Relaxed structures: F-43m CdS(110) on Cmcm CaPtO3(110)

3 cells of CdS(110) on 2 of CaPtO3(110), with [1-1-2] along [001]; the film is strained by +2.5% and +1.8% in the plane and −2.2% along its normal. The learned potential PET-MAD placed the film on the substrate, for up to three pairs of terminations. DFT then relaxed up to 6 Å on each side of the interface, with the rest of the substrate held and the rest of the film rigid, and the same atoms of each slab alone.

The interface (32 Ca, 33 Cd, 96 O, 32 Pt and 33 S atoms), relaxed in r2SCAN+rVV10:
226
Lattice="0 7.3569 0 -10.3379 0 0 0 0 60.48" pbc="T T F"
O -7.044 3.848 7.842
O -1.875 3.848 7.842
O -7.042 7.208 7.841
O -1.873 7.208 7.841
Ca -5.908 1.849 8.264
Ca -0.739 1.849 8.264
O -9.153 5.524 8.558
O -3.984 5.524 8.558
Pt -8.517 3.723 9.019
Pt -3.348 3.723 9.019
Pt -8.515 7.325 9.018
Pt -3.346 7.325 9.018
O -7.856 1.846 9.315
O -2.688 1.846 9.315
Ca -6.093 5.526 9.287
Ca -0.924 5.526 9.287
O -5.223 0.323 10.06
O -0.054 0.323 10.06
O -5.221 3.361 10.059
O -0.052 3.361 10.059
O -8.089 3.976 10.941
O -2.92 3.976 10.941
O -8.092 7.058 10.94
O -2.923 7.058 10.94
Ca -6.867 1.84 11.302
Ca -1.698 1.84 11.302
O -5.356 5.518 11.613
O -0.187 5.518 11.613
Pt -9.776 3.679 11.976
Pt -4.607 3.679 11.976
Pt -9.777 7.355 11.976
Pt -4.607 7.355 11.976
O -9.006 1.838 12.251
O -3.837 1.838 12.251
Ca -7.371 5.518 12.672
Ca -2.202 5.518 12.672
O -6.296 0.347 13.091
O -1.127 0.347 13.091
O -6.296 3.331 13.091
O -1.127 3.331 13.091
O -9.044 4.026 13.864
O -3.875 4.026 13.864
O -9.044 7.009 13.864
O -3.875 7.009 13.864
Ca -7.898 1.839 14.229
Ca -2.729 1.839 14.229
O -6.342 5.518 14.726
O -1.173 5.518 14.726
Pt -5.563 0 14.974
Pt -0.394 0 14.974
Pt -5.563 3.679 14.974
Pt -0.394 3.679 14.974
O -9.953 1.839 15.223
O -4.784 1.839 15.223
Ca -8.398 5.518 15.719
Ca -3.228 5.518 15.719
O -7.251 0.347 16.085
O -2.082 0.347 16.085
O -7.251 3.331 16.085
O -2.082 3.331 16.085
O -9.999 4.026 16.857
O -4.83 4.026 16.857
O -9.999 7.009 16.857
O -4.83 7.009 16.857
Ca -8.853 1.839 17.223
Ca -3.684 1.839 17.223
O -7.297 5.518 17.719
O -2.128 5.518 17.719
Pt -6.518 0 17.967
Pt -1.349 0 17.967
Pt -6.518 3.679 17.967
Pt -1.349 3.679 17.967
O -5.739 1.839 18.216
O -0.57 1.839 18.216
Ca -9.352 5.518 18.712
Ca -4.184 5.518 18.712
O -8.206 0.347 19.078
O -3.037 0.347 19.078
O -8.206 3.331 19.078
O -3.037 3.331 19.078
O -5.785 4.026 19.85
O -0.616 4.026 19.85
O -5.785 7.009 19.85
O -0.616 7.009 19.85
Ca -9.808 1.839 20.216
Ca -4.639 1.839 20.216
O -8.252 5.518 20.712
O -3.083 5.518 20.712
Pt -7.473 0 20.961
Pt -2.304 0 20.961
Pt -7.473 3.679 20.961
Pt -2.304 3.679 20.961
O -6.694 1.839 21.209
O -1.525 1.839 21.209
Ca -10.307 5.518 21.706
Ca -5.138 5.518 21.706
O -9.161 0.347 22.071
O -3.992 0.347 22.071
O -9.161 3.331 22.071
O -3.992 3.331 22.071
O -6.74 4.026 22.844
O -1.571 4.026 22.844
O -6.74 7.009 22.844
O -1.571 7.009 22.844
Ca -5.594 1.839 23.209
Ca -0.425 1.839 23.209
O -9.207 5.518 23.706
O -4.038 5.518 23.706
Pt -8.428 0 23.954
Pt -3.259 0 23.954
Pt -8.428 3.679 23.954
Pt -3.259 3.679 23.954
O -7.649 1.839 24.203
O -2.48 1.839 24.203
Ca -6.093 5.518 24.699
Ca -0.925 5.518 24.699
O -10.116 0.347 25.065
O -4.947 0.347 25.065
O -10.116 3.331 25.065
O -4.947 3.331 25.065
O -7.734 4.035 25.82
O -2.502 4.024 25.836
O -7.684 6.998 25.824
O -2.538 7.013 25.836
Ca -6.556 1.822 26.186
Ca -1.414 1.855 26.224
O -10.164 5.502 26.686
O -4.969 5.533 26.667
Pt -4.222 3.681 26.939
Pt -9.379 7.34 26.911
Pt -4.208 0.014 26.976
Pt -9.385 3.671 26.957
O -8.621 1.827 27.19
O -3.445 1.85 27.258
Ca -1.892 5.503 27.648
Ca -6.993 5.507 27.652
O -5.975 3.338 27.834
O -0.719 0.312 27.94
O -5.863 0.381 28.097
O -0.67 3.281 28.159
O -8.613 7.019 28.746
O -8.628 4.029 28.839
O -3.482 4.035 28.819
O -3.47 7.037 28.875
Ca -7.513 1.899 29.148
Ca -2.472 1.837 29.358
O -0.701 5.499 29.599
O -5.858 5.56 29.654
Pt -10.287 7.33 29.913
Pt -5.173 0.068 30.032
Pt -10.276 3.699 30.03
Pt -5.115 3.719 30.007
O -4.454 1.915 30.445
O -9.576 1.8 30.528
Ca -7.915 5.645 30.522
Ca -2.701 5.492 30.633
O -6.989 0.36 30.838
O -1.611 0.191 30.935
O -1.642 3.345 31.095
O -6.835 3.522 31.062
Cd -7.804 1.871 32.126
S -4.498 6.943 32.259
Cd -1.053 1.642 32.384
S -9.858 4.083 32.399
Cd -5.49 4.589 32.545
S -8.185 4.991 33.272
Cd -4.73 1.37 34.046
Cd -1.453 4.774 34.166
S -0.76 7.264 34.272
S -3.858 3.887 34.362
S -7.276 1.728 34.528
Cd -8.634 7.003 34.73
S -0.505 3.366 36.181
Cd -4.741 5.509 36.203
Cd -8.278 3.284 36.293
S -3.96 0.588 36.359
S -7.291 5.608 36.427
Cd -1.46 0.982 36.462
S -7.363 1.983 38.336
Cd -4.803 2.028 38.336
S -3.917 4.435 38.336
Cd -1.357 4.48 38.336
Cd -8.249 6.933 38.336
S -0.471 6.887 38.336
S -3.917 0.756 40.362
Cd -1.357 0.802 40.363
S -0.471 3.209 40.362
Cd -8.249 3.254 40.363
S -7.363 5.661 40.362
Cd -4.803 5.707 40.363
S -7.363 1.983 42.389
Cd -4.803 2.028 42.389
S -3.917 4.435 42.389
Cd -1.357 4.48 42.389
Cd -8.249 6.933 42.389
S -0.471 6.887 42.389
S -3.917 0.756 44.415
Cd -1.357 0.802 44.416
S -0.471 3.209 44.415
Cd -8.249 3.254 44.416
S -7.363 5.661 44.415
Cd -4.803 5.707 44.416
S -7.363 1.983 46.441
Cd -4.803 2.028 46.442
S -3.917 4.435 46.441
Cd -1.357 4.48 46.442
Cd -8.249 6.933 46.442
S -0.471 6.887 46.441
Cd -1.384 0.834 48.408
Cd -8.276 3.287 48.408
Cd -4.83 5.739 48.408
S -3.943 0.786 48.495
S -0.497 3.239 48.495
S -7.389 5.691 48.495
S -7.386 2.007 50.449
S -3.939 4.459 50.449
S -0.493 6.911 50.449
Cd -4.832 2.063 50.588
Cd -1.386 4.516 50.588
Cd -8.278 6.968 50.588
Cd -1.617 1.169 51.999
Cd -8.509 3.621 51.999
Cd -5.063 6.073 51.999
S -3.988 0.851 52.617
S -0.542 3.303 52.617
S -7.434 5.755 52.617

The strained slab of F-43m CdS(110) alone (33 Cd and 33 S atoms), relaxed in r2SCAN+rVV10:
66
Lattice="0 7.3569 0 -10.3379 0 0 0 0 33.6" pbc="T T F"
S -3.98 0.843 6.576
S -0.535 3.296 6.574
S -7.426 5.746 6.58
Cd -1.613 1.164 7.194
Cd -8.504 3.616 7.194
Cd -5.058 6.068 7.194
Cd -4.83 2.055 8.607
Cd -1.385 4.506 8.606
Cd -8.277 6.961 8.607
S -7.382 2 8.742
S -3.937 4.452 8.742
S -0.491 6.902 8.741
S -3.939 0.782 10.697
S -0.495 3.233 10.697
S -7.386 5.685 10.697
Cd -1.381 0.83 10.779
Cd -8.274 3.281 10.78
Cd -4.827 5.735 10.78
S -7.362 1.976 12.745
Cd -4.803 2.021 12.746
S -3.916 4.428 12.745
Cd -1.357 4.474 12.746
Cd -8.248 6.926 12.746
S -0.47 6.88 12.745
S -3.916 0.75 14.772
Cd -1.357 0.795 14.772
Cd -8.248 3.247 14.772
S -0.47 3.202 14.772
S -7.362 5.654 14.772
Cd -4.803 5.7 14.772
S -7.362 1.976 16.798
Cd -4.803 2.021 16.799
S -3.916 4.428 16.798
Cd -1.357 4.474 16.799
Cd -8.248 6.926 16.799
S -0.47 6.88 16.798
S -3.916 0.75 18.824
Cd -1.357 0.795 18.825
Cd -8.248 3.247 18.825
S -0.47 3.202 18.824
S -7.362 5.654 18.824
Cd -4.803 5.7 18.825
S -7.362 1.976 20.851
Cd -4.803 2.021 20.851
S -3.916 4.428 20.851
Cd -1.357 4.474 20.851
Cd -8.248 6.926 20.851
S -0.47 6.88 20.851
Cd -1.384 0.828 22.817
Cd -8.276 3.28 22.817
Cd -4.83 5.732 22.817
S -3.943 0.779 22.904
S -0.497 3.232 22.904
S -7.389 5.684 22.904
S -7.385 2 24.859
S -3.939 4.452 24.859
S -0.493 6.904 24.859
Cd -4.832 2.056 24.997
Cd -1.386 4.509 24.997
Cd -8.278 6.961 24.997
Cd -1.617 1.162 26.408
Cd -8.508 3.614 26.408
Cd -5.063 6.066 26.408
S -3.987 0.844 27.026
S -0.541 3.296 27.026
S -7.433 5.748 27.026

The interface (32 Ca, 33 Cd, 96 O, 32 Pt and 33 S atoms), relaxed in r2SCAN+rVV10:
226
Lattice="0 7.3569 0 -10.3379 0 0 0 0 60.48" pbc="T T F"
O -9.605 0.928 7.537
O -4.436 0.928 7.537
O -7.191 4.321 8.094
O -2.022 4.321 8.094
Ca -6.016 2.398 8.207
Ca -0.847 2.398 8.207
O -9.485 5.71 8.792
O -4.316 5.71 8.792
Pt -8.913 0.264 9.157
Pt -3.744 0.264 9.157
Pt -8.693 3.95 9.222
Pt -3.524 3.95 9.222
O -7.96 2.01 9.33
O -2.792 2.01 9.33
Ca -6.332 5.598 9.812
Ca -1.163 5.598 9.812
O -5.327 3.416 10.285
O -0.158 3.416 10.285
O -5.32 0.347 10.363
O -0.151 0.347 10.363
O -8.115 3.99 11.126
O -2.946 3.99 11.126
O -8.075 7.033 11.056
O -2.906 7.033 11.056
Ca -6.946 1.832 11.395
Ca -1.777 1.832 11.395
O -5.365 5.515 11.923
O -0.196 5.515 11.923
Pt -9.793 3.674 12.194
Pt -4.623 3.674 12.194
Pt -9.754 7.351 12.204
Pt -4.585 7.351 12.204
O -8.997 1.837 12.431
O -3.828 1.837 12.431
Ca -7.418 5.553 12.904
Ca -2.249 5.553 12.904
O -6.296 0.347 13.297
O -1.127 0.347 13.297
O -6.296 3.331 13.297
O -1.127 3.331 13.297
O -9.044 4.026 14.07
O -3.875 4.026 14.07
O -9.044 7.009 14.07
O -3.875 7.009 14.07
Ca -7.898 1.839 14.435
Ca -2.729 1.839 14.435
O -6.342 5.518 14.932
O -1.173 5.518 14.932
Pt -5.563 0 15.18
Pt -0.394 0 15.18
Pt -5.563 3.679 15.18
Pt -0.394 3.679 15.18
O -9.953 1.839 15.429
O -4.784 1.839 15.429
Ca -8.398 5.518 15.925
Ca -3.228 5.518 15.925
O -7.251 0.347 16.291
O -2.082 0.347 16.291
O -7.251 3.331 16.291
O -2.082 3.331 16.291
O -9.999 4.026 17.063
O -4.83 4.026 17.063
O -9.999 7.009 17.063
O -4.83 7.009 17.063
Ca -8.853 1.839 17.429
Ca -3.684 1.839 17.429
O -7.297 5.518 17.925
O -2.128 5.518 17.925
Pt -6.518 0 18.174
Pt -1.349 0 18.174
Pt -6.518 3.679 18.174
Pt -1.349 3.679 18.174
O -5.739 1.839 18.422
O -0.57 1.839 18.422
Ca -9.352 5.518 18.918
Ca -4.184 5.518 18.918
O -8.206 0.347 19.284
O -3.037 0.347 19.284
O -8.206 3.331 19.284
O -3.037 3.331 19.284
O -5.785 4.026 20.056
O -0.616 4.026 20.056
O -5.785 7.009 20.056
O -0.616 7.009 20.056
Ca -9.808 1.839 20.422
Ca -4.639 1.839 20.422
O -8.252 5.518 20.918
O -3.083 5.518 20.918
Pt -7.473 0 21.167
Pt -2.304 0 21.167
Pt -7.473 3.679 21.167
Pt -2.304 3.679 21.167
O -6.694 1.839 21.415
O -1.525 1.839 21.415
Ca -10.307 5.518 21.912
Ca -5.138 5.518 21.912
O -9.161 0.347 22.277
O -3.992 0.347 22.277
O -9.161 3.331 22.277
O -3.992 3.331 22.277
O -6.74 4.026 23.05
O -1.571 4.026 23.05
O -6.74 7.009 23.05
O -1.571 7.009 23.05
Ca -5.594 1.839 23.416
Ca -0.425 1.839 23.416
O -9.207 5.518 23.912
O -4.038 5.518 23.912
Pt -8.428 0 24.16
Pt -3.259 0 24.16
Pt -8.428 3.679 24.16
Pt -3.259 3.679 24.16
O -7.649 1.839 24.409
O -2.48 1.839 24.409
Ca -6.093 5.518 24.905
Ca -0.925 5.518 24.905
O -10.116 0.347 25.271
O -4.947 0.347 25.271
O -10.116 3.331 25.271
O -4.947 3.331 25.271
O -7.685 4.016 26.032
O -2.518 4.034 26.046
O -7.726 6.998 26.042
O -2.507 7.017 26.026
Ca -6.55 1.824 26.404
Ca -1.386 1.824 26.414
O -10.17 5.529 26.906
O -4.981 5.506 26.904
Pt -9.371 3.694 27.122
Pt -4.2 7.355 27.111
Pt -9.411 0.005 27.156
Pt -4.19 3.668 27.168
O -8.624 1.845 27.364
O -3.418 1.835 27.421
Ca -7.048 5.483 27.882
Ca -1.837 5.553 27.987
O -5.898 0.284 28.194
O -0.688 3.43 28.222
O -0.755 0.404 28.317
O -5.847 3.26 28.26
O -3.458 7.037 28.938
O -8.613 3.984 28.965
O -8.661 6.965 28.995
O -3.449 3.985 29.095
Ca -7.552 1.689 29.339
Ca -2.375 1.832 29.497
O -5.927 5.317 29.894
O -0.748 5.506 30.033
Pt -5.086 7.079 30.049
Pt -10.335 3.566 30.103
Pt -10.232 0.011 30.249
Pt -5.151 3.467 30.199
O -4.41 1.587 30.457
O -9.508 1.849 30.49
Ca -7.903 5.093 30.91
O -6.901 2.969 30.988
O -1.499 3.22 31.235
Ca -2.676 5.159 31.206
O -9.052 6.825 31.704
O -4.47 6.548 31.764
S -1.386 0.326 32.145
S -4.553 3.491 32.538
Cd -3.841 1.084 32.686
Cd -6.992 2.502 33.055
Cd -10.155 5.879 33.311
S -7.893 4.827 33.684
Cd -0.702 2.126 33.982
S -1.543 4.537 34.543
Cd -4.109 4.944 34.64
S -8.588 1.633 34.701
S -4.854 7.329 34.768
Cd -7.306 6.845 34.991
S -1.536 1.136 36.404
Cd -7.776 3.443 36.404
S -5.141 3.576 36.532
Cd -0.834 6.049 36.599
Cd -4.04 1.277 36.78
S -8.659 5.798 36.879
S -8.586 2.333 38.613
Cd -0.808 2.378 38.614
Cd -4.254 4.831 38.614
S -1.694 4.785 38.613
S -5.14 7.238 38.613
Cd -7.7 7.283 38.614
S -1.694 1.107 40.64
Cd -4.254 1.152 40.64
Cd -7.7 3.605 40.64
S -5.14 3.559 40.64
S -8.586 6.011 40.64
Cd -0.808 6.057 40.64
S -8.586 2.333 42.666
Cd -0.808 2.378 42.667
Cd -4.254 4.831 42.667
S -1.694 4.785 42.666
S -5.14 7.238 42.666
Cd -7.7 7.283 42.667
S -1.694 1.107 44.692
Cd -4.254 1.152 44.693
Cd -7.7 3.605 44.693
S -5.14 3.559 44.692
S -8.586 6.011 44.692
Cd -0.808 6.057 44.693
S -8.586 2.333 46.719
Cd -0.808 2.378 46.719
Cd -4.254 4.831 46.719
S -1.694 4.785 46.719
S -5.14 7.238 46.719
Cd -7.7 7.283 46.719
Cd -4.227 1.185 48.685
Cd -7.673 3.637 48.685
Cd -0.781 6.089 48.685
S -1.668 1.137 48.772
S -5.114 3.589 48.772
S -8.56 6.041 48.772
S -8.563 2.357 50.727
S -1.672 4.809 50.727
S -5.117 7.262 50.727
Cd -0.779 2.414 50.865
Cd -4.225 4.866 50.865
Cd -7.671 7.318 50.865
Cd -3.994 1.519 52.276
Cd -7.44 3.971 52.276
Cd -0.548 6.424 52.276
S -1.623 1.201 52.894
S -5.069 3.653 52.894
S -8.515 6.106 52.894
